Relaxed point defects in InGa3O6 (Cm)

Each is one defect in a periodic cell, named by the atoms that it adds and removes. Nearby atoms may have rearranged, and its site needn't be the most stable one. Unless it was free, the lattice is the bulk crystal's, which may come from another functional.

O in place of one Ga atom (Ga26In9O55, charge +1), loosely relaxed in r2SCAN:
90
Lattice="0 9.5228 0 7.513 4.7614 -6.91 -9.7071 0 -5.7591" pbc="T T T"
O -3.612 4.812 -10.855
O -3.627 7.95 -10.926
O -3.538 11.049 -10.852
O 0.168 7.975 -10.411
O 0.111 11.073 -10.384
O 0.056 4.798 -10.342
Ga 2.096 4.807 -9.879
Ga 2.145 8.045 -9.752
Ga 2.131 11.161 -9.755
Ga -3.657 6.377 -9.457
Ga -3.65 9.54 -9.467
Ga -3.637 3.136 -9.391
O -1.781 6.412 -9.191
O -1.745 12.674 -9.157
O -1.783 9.496 -9.056
O 1.764 6.406 -8.809
Ga -0.858 7.947 -8.766
O 1.655 12.773 -8.785
Ga -1.046 4.793 -8.737
O 1.723 9.587 -8.695
Ga -0.909 11.077 -8.727
Ga -6.686 9.523 -8.508
Ga -6.717 3.194 -8.411
O -3.869 4.769 -8.369
Ga -6.707 6.328 -8.423
O -4.059 7.95 -8.399
O -3.939 11.091 -8.339
O 5.596 9.546 -7.562
O 5.585 6.319 -7.513
In 7.053 7.931 -7.153
O -0.165 7.818 -7.077
O -0.15 11.133 -7.088
In 7.09 11.069 -7.094
In 6.996 4.746 -7.029
O -0.372 4.951 -7.014
O 5.142 12.57 -6.981
O -5.951 3.256 -6.757
O -5.951 6.222 -6.764
O -5.892 9.517 -6.844
In 1.34 3.162 -6.723
In 1.502 6.399 -6.739
In 1.235 9.532 -6.539
In -4.598 1.637 -6.363
In -4.637 7.844 -6.362
O 2.755 8.011 -6.377
In -4.395 4.744 -6.314
O 2.696 4.75 -6.327
O 2.653 11.108 -6.266
O -3.02 6.405 -6.093
O -3.093 3.091 -5.984
Ga -1.26 6.137 -5.713
O -8.796 1.553 -5.619
O -8.727 4.735 -5.621
O -8.827 7.946 -5.564
O -3.248 9.428 -5.578
Ga 4.331 11.239 -5.602
Ga 4.235 4.708 -5.39
Ga 4.219 7.982 -5.358
O -1.975 9.2 -5.244
Ga -1.629 3.086 -4.958
O 0.312 3.186 -4.862
O 0.368 6.431 -4.795
Ga -7.229 4.78 -4.632
Ga -7.36 1.604 -4.537
O -1.868 8.121 -4.504
O -5.478 1.511 -4.426
Ga -7.411 7.942 -4.442
O -5.516 7.936 -4.389
O 0.632 9.496 -4.441
O -5.36 4.786 -4.347
O 4.074 6.349 -4.287
O 4.099 9.589 -4.324
O 4.129 3.161 -4.24
O -1.64 4.805 -4.121
O -1.556 1.6 -3.823
Ga 0.366 1.675 -3.603
Ga 0.245 4.795 -3.391
Ga 0.26 7.903 -3.389
O 2.118 4.764 -3.076
O 2.095 7.914 -2.829
O 2.094 11.124 -2.841
O -3.482 3.248 -2.666
O -3.472 6.499 -2.588
O -3.579 9.538 -2.582
Ga -2.569 4.879 -2.385
Ga -2.639 1.602 -2.293
O -0.08 3.191 -2.345
O -0.228 6.311 -2.319
O -0.914 8.837 -2.144
Ga -2.656 8.056 -1.919

O in place of one Ga atom (Ga26In9O55, charge -1), loosely relaxed in r2SCAN:
90
Lattice="0 9.5228 0 7.513 4.7614 -6.91 -9.7071 0 -5.7591" pbc="T T T"
O -3.651 4.816 -10.881
O -3.626 7.963 -10.934
O -3.546 11.071 -10.854
O 0.061 4.811 -10.366
O 0.152 7.97 -10.421
O 0.095 11.081 -10.379
Ga 2.126 4.812 -9.881
Ga 2.133 8.06 -9.741
Ga 2.138 11.201 -9.748
Ga -3.667 9.517 -9.48
Ga -3.656 3.114 -9.41
Ga -3.67 6.346 -9.432
O -1.791 6.384 -9.169
O -1.757 12.696 -9.168
O -1.788 9.49 -9.091
O 1.759 6.414 -8.825
Ga -0.878 7.935 -8.769
O 1.629 12.793 -8.789
Ga -0.98 4.789 -8.722
O 1.745 9.621 -8.71
Ga -0.94 11.085 -8.733
Ga -6.712 3.174 -8.394
O -3.983 4.725 -8.413
Ga -6.71 6.358 -8.407
O -4.058 7.931 -8.418
O -3.903 11.066 -8.343
O 5.583 6.38 -7.49
O 5.565 9.57 -7.514
In 7.061 7.964 -7.15
O -0.092 7.869 -7.133
O -0.158 11.145 -7.109
In 7.082 11.113 -7.112
O 5.221 12.507 -7.088
In 6.997 4.778 -7.019
O -0.279 4.908 -7.036
O -5.896 9.487 -6.864
O -5.919 3.156 -6.755
O -5.959 6.237 -6.751
In 1.293 3.2 -6.724
In 1.435 6.38 -6.747
In 1.234 9.553 -6.556
O 2.735 7.993 -6.379
In -4.425 4.69 -6.34
O 2.701 4.759 -6.33
In -4.56 7.827 -6.349
In -4.484 11.042 -6.333
O 2.649 11.143 -6.311
O -3.059 6.288 -6.168
O -3.075 3.076 -5.995
Ga 4.344 11.261 -5.686
O -8.792 1.581 -5.603
O -8.73 4.779 -5.616
O -8.813 7.968 -5.557
Ga -1.41 6.286 -5.426
Ga 4.217 7.988 -5.387
O -1.94 8.978 -5.448
O -3.315 9.328 -5.448
Ga 4.189 4.738 -5.335
Ga -1.643 3.098 -4.927
O 0.3 3.205 -4.833
O 0.398 6.362 -4.792
Ga -7.32 1.608 -4.572
Ga -7.239 4.792 -4.614
O 0.673 9.547 -4.468
O -5.457 1.493 -4.43
O -5.376 4.757 -4.359
Ga -7.397 7.945 -4.445
O -5.513 7.912 -4.368
O -1.73 7.935 -4.399
O 4.104 3.139 -4.264
O 4.06 6.373 -4.284
O 4.086 9.593 -4.342
O -1.671 4.812 -4.066
O -1.577 1.641 -3.797
Ga 0.318 1.687 -3.569
Ga 0.205 7.971 -3.457
Ga 0.265 4.815 -3.387
O 2.147 4.77 -3.049
O 2.06 7.919 -2.862
Ga 2.999 9.522 -2.759
O 2.069 11.124 -2.828
O -3.503 3.26 -2.621
O -3.469 6.506 -2.594
O -3.58 9.55 -2.476
Ga -2.629 1.612 -2.28
O -0.043 3.255 -2.308
Ga -2.593 4.883 -2.336
O -0.285 6.361 -2.336
Ga -2.53 8.073 -2.065
O -0.818 8.962 -2.115

O in place of one Ga atom (Ga26In9O55, charge -3), loosely relaxed in r2SCAN:
90
Lattice="0 9.5228 0 7.513 4.7614 -6.91 -9.7071 0 -5.7591" pbc="T T T"
O -3.712 4.761 -11.02
Ga -0.289 6.343 -11.007
O -3.736 7.982 -10.985
O -3.743 11.064 -10.984
Ga -0.389 12.705 -10.959
O 0.146 4.751 -10.276
O 0.125 8.051 -10.272
O 0.125 11.02 -10.265
Ga 2.02 4.747 -9.924
Ga 2.086 7.9 -9.908
Ga 2.1 11.162 -9.91
O -1.749 6.5 -9.592
O -1.777 12.534 -9.553
Ga -3.609 3.19 -9.467
Ga -3.58 6.317 -9.477
Ga -3.718 9.51 -9.362
O -1.864 9.519 -9.115
O 1.934 9.53 -8.792
O 1.834 6.355 -8.734
Ga -1.071 7.914 -8.695
Ga -1.076 11.115 -8.674
O 1.848 12.69 -8.716
Ga -6.683 3.182 -8.385
O -3.949 4.76 -8.444
Ga -6.669 6.333 -8.386
O -3.955 7.873 -8.376
O -3.979 11.151 -8.38
Ga -6.793 9.517 -8.314
O 5.575 6.334 -7.7
O 5.57 9.511 -7.676
O 5.57 12.719 -7.702
In 7.006 4.766 -7.204
In 6.962 11.099 -7.151
In 6.988 7.94 -7.143
O -0.276 8.021 -7.059
O -0.282 11.029 -7.041
O -0.688 4.023 -6.909
O -0.703 5.503 -6.909
O -5.9 3.218 -6.786
O -5.896 6.302 -6.781
O -5.869 9.514 -6.793
In 1.346 9.522 -6.796
In 1.328 6.395 -6.734
In 1.336 12.656 -6.722
In -4.41 4.757 -6.353
O 2.646 4.768 -6.322
O 2.713 7.953 -6.341
O 2.71 11.089 -6.332
In -4.549 1.591 -6.236
In -4.537 7.924 -6.233
O -3.072 9.525 -6.005
O -3.155 3.125 -5.866
O -3.148 6.383 -5.862
O -8.854 1.599 -5.57
O -8.882 7.918 -5.561
O -8.827 4.77 -5.538
Ga 4.143 4.761 -5.344
Ga 4.134 7.948 -5.279
Ga 4.127 11.086 -5.265
Ga -1.439 3.207 -5.249
Ga -1.442 6.306 -5.237
Ga -1.461 9.521 -5.196
O 0.406 9.515 -4.845
O 0.468 3.12 -4.742
O 0.463 6.393 -4.744
Ga -7.319 4.775 -4.576
O -5.462 4.768 -4.436
O -5.573 1.633 -4.334
O 4.083 3.186 -4.26
O 4.089 6.336 -4.262
O -5.495 7.899 -4.313
O 4.048 9.513 -4.178
O -1.569 1.589 -4.049
O -1.557 4.756 -4.042
O -1.572 7.936 -4.049
Ga 0.329 1.611 -3.399
Ga 0.326 7.903 -3.396
Ga 0.32 4.758 -3.341
O 2.193 4.761 -3.05
O 2.204 11.123 -3.057
O 2.2 7.909 -3.049
O -3.527 3.171 -2.799
O -3.514 6.348 -2.79
O -3.562 9.53 -2.808
Ga -2.688 7.948 -2.452
Ga -2.685 1.582 -2.449
Ga -2.69 4.756 -2.419
O 0.01 3.174 -2.279
O -0.008 6.342 -2.282
O 0.107 9.521 -2.329

O in place of one Ga atom (Ga26In9O55, charge -5), loosely relaxed in r2SCAN:
90
Lattice="0 9.5228 0 7.513 4.7614 -6.91 -9.7071 0 -5.7591" pbc="T T T"
Ga 0.03 6.341 -11.302
Ga 0.026 12.722 -11.264
O -3.442 4.749 -10.945
O -3.499 7.929 -10.926
O -3.489 11.107 -10.939
O -0.316 8.016 -10.512
O -0.274 4.783 -10.386
O -0.259 11.049 -10.447
Ga 2.119 7.935 -9.953
Ga 2.05 11.038 -9.89
Ga -3.544 3.18 -9.364
Ga -3.538 6.391 -9.333
Ga -3.548 9.531 -9.292
O -1.743 6.376 -8.861
O -1.732 9.535 -8.884
O -1.744 12.723 -8.928
O 2.221 9.462 -8.813
Ga -0.77 7.93 -8.596
Ga -6.68 3.193 -8.474
Ga -0.825 4.779 -8.453
Ga -6.682 6.34 -8.471
O 1.034 7.27 -8.505
Ga -0.87 11.15 -8.521
O -4.016 4.779 -8.408
Ga -6.71 9.523 -8.428
O -4.028 11.128 -8.363
O -4.047 7.956 -8.344
O 0.982 11.501 -8.281
O 0.936 4.67 -7.921
O 5.715 12.691 -7.751
O 5.713 6.335 -7.708
O 5.622 9.515 -7.681
O -5.941 3.217 -6.851
O -5.951 6.335 -6.837
In 1.597 6.274 -6.768
O -6 9.529 -6.764
In 1.565 9.483 -6.844
O -0.684 8.183 -6.732
In 1.625 12.699 -6.68
O -1.299 4.761 -6.575
O -1.071 11.151 -6.629
O 3.039 4.749 -6.402
O 2.922 7.892 -6.391
O 2.951 11.089 -6.394
In -4.491 4.782 -6.312
In -4.573 1.599 -6.224
In -4.601 7.949 -6.184
O -8.77 4.773 -5.852
O -3.281 9.52 -5.79
O -8.728 1.589 -5.722
O -3.344 3.171 -5.657
O -3.289 6.41 -5.736
O -8.722 7.924 -5.695
Ga -1.432 9.559 -5.555
Ga -1.492 3.157 -5.484
Ga -1.489 6.247 -5.353
Ga 4.442 4.773 -5.334
Ga 4.356 7.943 -5.319
Ga 4.373 11.099 -5.316
O 0.465 6.318 -4.972
O 0.588 9.595 -4.958
O 0.468 3.213 -4.925
Ga -7.504 4.783 -4.584
O -5.656 1.836 -4.355
O -5.632 4.758 -4.382
O 4.222 3.18 -4.293
O 4.228 6.351 -4.281
O -5.656 7.669 -4.28
O 4.201 9.522 -4.267
O -1.508 1.566 -4.076
O -1.504 7.938 -4.134
O -1.586 4.776 -3.952
Ga 0.362 7.942 -3.57
Ga 0.365 1.592 -3.546
Ga 0.315 4.746 -3.479
O 2.247 4.767 -3.251
O 2.273 7.93 -3.237
O 2.28 11.121 -3.215
O -3.525 3.061 -2.678
O -3.567 6.426 -2.682
O -3.565 9.508 -2.584
Ga -2.579 1.481 -2.503
Ga -2.594 8.002 -2.542
O 0.166 3.155 -2.397
Ga -2.741 4.75 -2.42
O 0.164 6.371 -2.429
O 0.188 9.514 -2.432
In -0.418 6.365 -0.371
In -0.359 9.514 -0.354
In -0.415 3.157 -0.346

O in place of one Ga atom (Ga26In9O55, charge -2, atomic moments summing to 0.9 μB), loosely relaxed in r2SCAN:
90
Lattice="0 9.5228 0 7.513 4.7614 -6.91 -9.7071 0 -5.7591" pbc="T T T"
O -3.694 4.758 -11
Ga -0.286 6.341 -11.012
O -3.698 7.972 -10.97
O -3.702 11.073 -10.971
Ga -0.374 12.702 -10.971
O 0.149 4.751 -10.288
O 0.13 8.056 -10.305
O 0.131 11.007 -10.302
Ga 2.018 4.748 -9.939
Ga 2.085 7.895 -9.932
Ga 2.096 11.16 -9.939
Ga -3.582 3.188 -9.458
Ga -3.561 6.324 -9.466
O -1.721 6.476 -9.533
O -1.739 12.554 -9.501
Ga -3.701 9.514 -9.346
O -1.85 9.516 -9.102
O 1.973 9.526 -8.807
O 1.819 6.354 -8.743
Ga -1.027 7.927 -8.712
Ga -1.03 11.097 -8.697
O 1.839 12.686 -8.731
Ga -6.692 3.184 -8.404
O -3.931 4.761 -8.438
Ga -6.682 6.333 -8.404
O -3.963 7.878 -8.371
Ga -6.795 9.517 -8.351
O -3.979 11.154 -8.375
O 5.574 6.338 -7.665
O 5.57 9.512 -7.652
O 5.566 12.712 -7.664
In 7.01 4.763 -7.175
In 6.98 11.098 -7.153
In 7.001 7.941 -7.145
O -0.211 8 -7.089
O -0.211 11.048 -7.078
O -0.709 4.09 -6.932
O -0.712 5.432 -6.913
O -5.922 3.221 -6.795
O -5.92 6.302 -6.791
O -5.895 9.519 -6.813
In 1.359 9.522 -6.804
In 1.381 6.425 -6.736
In 1.389 12.623 -6.73
In -4.431 4.761 -6.375
In -4.568 1.591 -6.257
O 2.643 4.766 -6.31
In -4.56 7.931 -6.253
O 2.742 7.97 -6.334
O 2.742 11.071 -6.33
O -3.082 9.528 -5.997
O -3.147 3.131 -5.908
O -3.144 6.388 -5.901
O -8.854 1.601 -5.566
O -8.812 4.767 -5.584
O -8.877 7.914 -5.562
Ga 4.156 4.761 -5.335
Ga 4.172 7.948 -5.278
Ga 4.168 11.089 -5.267
Ga -1.492 9.522 -5.168
Ga -1.532 3.176 -5.119
Ga -1.541 6.341 -5.096
O 0.375 3.168 -4.821
O 0.37 6.354 -4.814
O 0.373 9.518 -4.841
Ga -7.304 4.77 -4.624
O -5.446 4.766 -4.454
O -5.555 1.629 -4.341
O 4.094 3.185 -4.262
O 4.1 6.336 -4.263
O -5.491 7.901 -4.325
O 4.075 9.516 -4.186
O -1.589 1.572 -3.999
O -1.61 4.755 -3.989
O -1.594 7.958 -3.995
Ga 0.317 1.589 -3.378
Ga 0.315 7.928 -3.38
Ga 0.301 4.759 -3.344
O 2.178 4.761 -3.093
O 2.191 7.908 -3.104
O 2.194 11.128 -3.109
O -3.529 3.155 -2.806
O -3.515 6.359 -2.801
O -3.577 9.527 -2.776
Ga -2.716 1.572 -2.391
Ga -2.765 4.754 -2.352
Ga -2.722 7.953 -2.39
O 0.015 3.167 -2.304
O 0 6.353 -2.307
O 0.116 9.522 -2.301

O in place of one Ga atom (Ga26In9O55, charge -4, atomic moments summing to 0.9 μB), loosely relaxed in r2SCAN:
90
Lattice="0 9.5228 0 7.513 4.7614 -6.91 -9.7071 0 -5.7591" pbc="T T T"
O -3.483 4.716 -10.959
O -3.483 7.905 -10.916
O -3.483 11.113 -10.932
O -0.253 8 -10.585
O -0.182 11.051 -10.511
O -0.175 4.772 -10.41
Ga 2.085 7.943 -9.956
Ga 2.026 11.063 -9.909
Ga -3.554 3.179 -9.426
Ga -3.554 6.434 -9.353
Ga -3.49 9.555 -9.308
O -1.745 6.426 -8.885
O -1.662 9.551 -8.902
O -1.751 12.692 -8.95
O 1.645 9.492 -8.823
O 1.067 7.005 -8.658
Ga -0.645 7.946 -8.681
Ga -0.904 4.792 -8.649
Ga -0.733 11.172 -8.589
Ga -6.666 3.165 -8.497
Ga -6.662 6.337 -8.486
Ga -6.613 9.507 -8.459
O 1.045 11.919 -8.485
O -3.989 4.792 -8.447
O -4.052 7.993 -8.366
O -4.04 11.134 -8.397
O 5.655 6.354 -7.651
O 5.647 12.645 -7.679
O 5.618 9.497 -7.581
O 0.502 4.77 -7.484
O -5.906 3.21 -6.878
O -5.907 6.318 -6.86
O -0.418 8.248 -6.814
O -5.951 9.522 -6.77
In 1.609 3.214 -6.656
In 1.516 6.421 -6.712
In 1.463 9.55 -6.742
O -0.78 11.1 -6.655
O -1.367 4.721 -6.536
O 2.953 4.829 -6.442
O 2.885 7.986 -6.405
O 2.903 11.098 -6.415
In -4.524 1.582 -6.263
In -4.461 4.752 -6.347
In -4.545 7.94 -6.221
O -8.74 4.765 -5.861
O -3.167 9.507 -5.897
O -3.249 3.142 -5.752
O -3.237 6.376 -5.786
O -8.725 1.548 -5.711
O -8.725 7.932 -5.693
Ga -1.354 9.508 -5.556
Ga -1.423 3.053 -5.437
Ga 4.391 4.784 -5.387
Ga 4.372 7.959 -5.393
Ga 4.375 11.093 -5.382
Ga -1.518 6.195 -5.184
O 0.474 3.22 -4.875
O 0.418 6.314 -4.908
O 0.54 9.559 -4.815
Ga -7.422 4.776 -4.644
Ga -7.396 1.566 -4.468
O -5.58 1.844 -4.416
O 4.178 3.174 -4.352
O -5.543 4.747 -4.396
O -5.586 7.671 -4.357
Ga -7.41 7.957 -4.438
O 4.206 6.369 -4.329
O 4.209 9.524 -4.32
O -1.546 1.59 -4.055
O -1.554 7.892 -4.102
O -1.595 4.727 -3.903
Ga 0.329 7.937 -3.477
Ga 0.332 1.543 -3.438
Ga 0.333 4.719 -3.437
O 2.246 4.758 -3.219
O 2.245 7.935 -3.162
O 2.252 11.083 -3.148
O -3.592 3.13 -2.575
O -3.607 6.351 -2.603
O -3.584 9.505 -2.569
Ga -2.632 1.506 -2.457
Ga -2.641 7.98 -2.478
O 0.12 3.136 -2.357
O 0.099 6.341 -2.392
O 0.032 9.488 -2.364
Ga -2.67 4.74 -2.345
In -0.385 3.136 -0.296
In -0.4 6.357 -0.326
In -0.408 9.5 -0.303

O in place of one In atom (Ga27In8O55, charge -1), loosely relaxed in r2SCAN:
90
Lattice="0 9.5228 0 7.513 4.7614 -6.91 -9.7071 0 -5.7591" pbc="T T T"
O -3.525 7.96 -10.901
O -3.552 11.101 -10.925
O -3.568 4.759 -10.689
O 0.127 4.697 -10.582
O 0.09 11.248 -10.569
O 0.064 7.914 -10.392
Ga 2.059 4.739 -9.922
Ga 1.999 11.114 -9.861
Ga 2 7.947 -9.808
Ga -3.645 12.625 -9.682
Ga -3.663 9.552 -9.559
Ga -3.699 6.404 -9.548
O -1.772 9.571 -9.19
O -1.841 6.335 -9.085
O -1.87 12.747 -9.051
Ga -0.864 4.771 -8.914
O 1.749 6.322 -8.814
O 1.586 9.55 -8.802
Ga -0.911 11.173 -8.842
O 1.816 12.689 -8.798
Ga -0.99 7.948 -8.749
Ga -6.526 3.16 -8.508
Ga -6.557 9.456 -8.539
O -4.046 11.133 -8.454
Ga -6.372 6.241 -8.425
O -4.019 8.015 -8.433
O -4.654 5.289 -8.233
O 5.436 9.403 -7.369
O -0.112 4.77 -7.243
O -0.184 11.156 -7.175
O 5.056 12.39 -7.189
O 5.091 6.432 -7.132
O -0.202 7.925 -7.114
In 6.957 11.101 -7.096
In 7.156 7.768 -7.004
O -5.803 3.175 -6.83
O -5.917 9.448 -6.773
In 1.277 3.204 -6.714
In 1.298 6.347 -6.711
In 1.174 9.536 -6.678
O -6.176 6.629 -6.483
In -4.426 1.583 -6.37
In -4.287 7.959 -6.373
O 2.596 8.001 -6.393
O 2.691 4.758 -6.343
O 2.532 11.09 -6.267
In -4.48 4.769 -6.225
O -8.724 7.921 -5.987
O -8.433 1.811 -5.914
O -3.053 3.182 -5.88
O -3.027 6.318 -5.897
O -2.971 9.568 -5.885
Ga 4.413 4.903 -5.712
Ga 4.291 7.938 -5.71
O -8.854 4.798 -5.583
Ga 4.223 11.221 -5.648
Ga -6.967 7.895 -5.179
Ga -1.643 3.102 -4.784
Ga -1.635 6.335 -4.766
Ga -7.257 1.575 -4.662
O 0.251 3.123 -4.702
O 0.254 6.35 -4.727
Ga -1.699 9.488 -4.622
Ga -7.407 4.777 -4.539
O 4.104 6.439 -4.521
O 0.219 9.511 -4.531
O 4.152 9.545 -4.466
O -5.393 1.592 -4.413
O 4.145 3.196 -4.404
O -5.513 4.744 -4.378
O -5.248 8.01 -4.388
O -1.68 4.716 -3.766
O -1.689 1.56 -3.596
O -1.733 7.883 -3.64
Ga 0.384 1.621 -3.262
Ga 0.421 7.768 -3.283
Ga 0.34 4.689 -3.197
O 2.29 7.825 -3.031
O 2.243 11.078 -3.043
O 2.202 4.741 -2.947
O -3.633 3.17 -2.607
O -3.63 6.248 -2.646
O -3.566 9.503 -2.553
O -0.129 3.124 -2.18
O -0.143 6.268 -2.213
Ga -2.753 4.714 -2.145
Ga -2.915 1.594 -1.982
Ga -2.966 7.851 -2.024
O 0.164 9.293 -2.022
O 0.115 9.041 -0.585

O in place of one In atom (Ga27In8O55, charge -3), loosely relaxed in r2SCAN:
90
Lattice="0 9.5228 0 7.513 4.7614 -6.91 -9.7071 0 -5.7591" pbc="T T T"
O -3.527 4.763 -10.85
O -3.526 7.941 -10.892
O -3.526 11.099 -10.891
O 0.142 4.764 -10.399
O 0.157 7.965 -10.345
O 0.157 11.079 -10.344
Ga 2.054 4.762 -9.772
Ga 2.13 7.886 -9.824
Ga 2.129 11.158 -9.823
Ga -3.656 3.242 -9.543
Ga -3.655 6.289 -9.541
Ga -3.663 9.526 -9.534
O -1.759 6.338 -9.165
O -1.775 9.522 -9.164
O -1.757 12.71 -9.17
Ga -0.922 4.763 -8.752
O 1.676 6.357 -8.753
O 2.036 9.521 -8.762
O 1.675 12.69 -8.754
Ga -0.973 7.928 -8.747
Ga -0.976 11.119 -8.749
Ga -6.597 3.184 -8.567
Ga -6.597 6.34 -8.569
Ga -6.586 9.523 -8.592
O -3.925 4.765 -8.367
O -3.924 7.919 -8.44
O -3.919 11.136 -8.439
O 5.353 9.501 -7.289
O -0.164 4.762 -7.104
O -0.166 7.953 -7.129
O -0.164 11.09 -7.133
O 4.937 6.507 -7.042
In 7.144 7.797 -6.978
In 7.142 11.278 -6.974
O 4.964 12.516 -7.049
O -5.869 3.181 -6.891
O -5.869 6.343 -6.892
O -5.84 9.524 -6.918
In 1.291 9.523 -6.71
In 1.286 3.187 -6.645
In 1.287 6.335 -6.644
In -4.457 1.595 -6.406
In -4.467 4.762 -6.369
In -4.459 7.93 -6.405
O 2.665 4.761 -6.275
O 2.569 7.95 -6.216
O 2.573 11.099 -6.222
O -3.064 9.524 -5.954
O -3.078 3.174 -5.888
Ga 4.488 4.784 -5.863
O -3.077 6.352 -5.89
O -8.541 1.701 -5.778
O -8.54 7.846 -5.774
Ga 4.315 7.852 -5.686
Ga 4.315 11.21 -5.681
O -8.803 4.774 -5.566
Ga -1.612 9.52 -4.92
Ga -1.709 6.351 -4.753
O 0.268 9.521 -4.758
Ga -1.712 3.169 -4.749
O 0.198 3.177 -4.685
O 0.201 6.338 -4.678
Ga -7.292 1.598 -4.579
Ga -7.321 4.761 -4.561
Ga -7.292 7.925 -4.574
O -5.415 1.599 -4.399
O 4.137 3.181 -4.391
O -5.439 4.758 -4.424
O 4.138 6.35 -4.391
O -5.414 7.917 -4.399
O 4.162 9.527 -4.438
O -1.695 1.532 -3.794
O -1.694 7.985 -3.795
O -1.754 4.761 -3.71
Ga 0.306 1.641 -3.349
Ga 0.306 7.881 -3.346
Ga 0.206 4.766 -3.14
O 2.157 7.934 -3.058
O 2.157 11.112 -3.056
O 2.089 4.762 -2.973
O -3.496 3.07 -2.591
O -3.497 6.437 -2.589
O -3.645 9.515 -2.506
O 0.012 9.523 -2.268
O -0.241 3.125 -2.164
O -0.243 6.403 -2.159
Ga -2.641 1.477 -1.991
Ga -2.926 4.753 -2.03
Ga -2.638 8.028 -1.995
O -1.266 9.519 -1.574

Ga in place of one O atom (Ga28In9O53, charge +1), loosely relaxed in r2SCAN:
90
Lattice="0 9.5228 0 7.513 4.7614 -6.91 -9.7071 0 -5.7591" pbc="T T T"
O -3.694 4.759 -10.853
O -3.709 7.985 -10.838
O 0.181 7.974 -10.781
O -3.708 11.05 -10.844
O 0.187 11.091 -10.776
O 0.119 4.769 -10.606
Ga 2.074 7.953 -10.006
Ga 2.077 11.11 -10.005
Ga 1.964 4.767 -9.878
Ga -3.658 3.181 -9.425
Ga -3.659 6.352 -9.42
Ga -3.715 9.525 -9.445
O -1.778 6.354 -9.216
Ga -0.671 11.232 -9.153
O -1.779 12.698 -9.218
Ga -0.662 7.815 -9.147
O -1.753 9.524 -8.988
Ga -0.853 4.763 -8.926
O 1.441 6.425 -8.852
O 1.665 9.531 -8.898
O 1.457 12.639 -8.852
O -4.049 4.768 -8.356
O -4.076 11.122 -8.35
Ga -6.658 3.196 -8.302
Ga -6.668 6.299 -8.296
O -4.09 7.931 -8.338
Ga -6.871 9.51 -8.215
O 5.509 9.518 -7.45
O 5.498 6.332 -7.41
O -0.189 8.065 -7.35
O -0.187 10.985 -7.359
O 5.494 12.71 -7.408
O -0.199 4.759 -7.208
In 6.989 7.945 -7.058
Ga -1.439 9.528 -7.077
In 6.987 11.098 -7.059
In 7.016 4.76 -7.048
In 1.5 9.523 -6.782
In 1.235 3.186 -6.732
In 1.232 6.337 -6.731
O -6.027 3.197 -6.583
O -6.077 6.274 -6.561
O -6.62 9.507 -6.363
O 2.706 11.173 -6.351
In -4.307 4.773 -6.312
O 2.647 4.764 -6.343
O 2.706 7.872 -6.349
In -4.268 8.156 -6.227
In -4.293 10.948 -6.241
O -3.004 3.102 -5.981
O -3.012 6.445 -5.974
O -8.815 4.761 -5.699
O -8.887 1.619 -5.594
O -8.895 7.903 -5.58
Ga 4.145 4.758 -5.352
Ga 4.108 7.928 -5.225
Ga 4.112 11.107 -5.231
Ga -7.096 4.784 -5.103
Ga -7.177 1.506 -5
Ga -7.174 8.041 -5.015
Ga -1.621 3.149 -4.854
Ga -1.625 6.363 -4.85
O 0.237 3.104 -4.803
O 0.234 6.395 -4.8
Ga -1.439 9.519 -4.792
O 0.475 9.516 -4.726
O -5.345 1.591 -4.367
O -5.265 4.76 -4.437
O -5.339 7.934 -4.374
O 4.052 3.193 -4.206
O 4.05 6.321 -4.2
O 3.966 9.52 -4.147
O -1.751 1.542 -3.784
O -1.737 4.755 -3.838
O -1.748 7.972 -3.783
Ga 0.31 1.598 -3.256
Ga 0.309 7.924 -3.252
Ga 0.258 4.761 -3.221
O 2.129 4.747 -2.968
O 2.168 7.871 -2.928
O 2.17 11.152 -2.926
O -3.619 3.158 -2.558
O -3.614 6.359 -2.561
O -3.709 9.521 -2.487
O -0.156 3.166 -2.269
O -0.153 6.355 -2.267
Ga -2.78 4.757 -2.167
O -0.037 9.522 -2.243
Ga -2.798 1.57 -2.125
Ga -2.798 7.949 -2.124
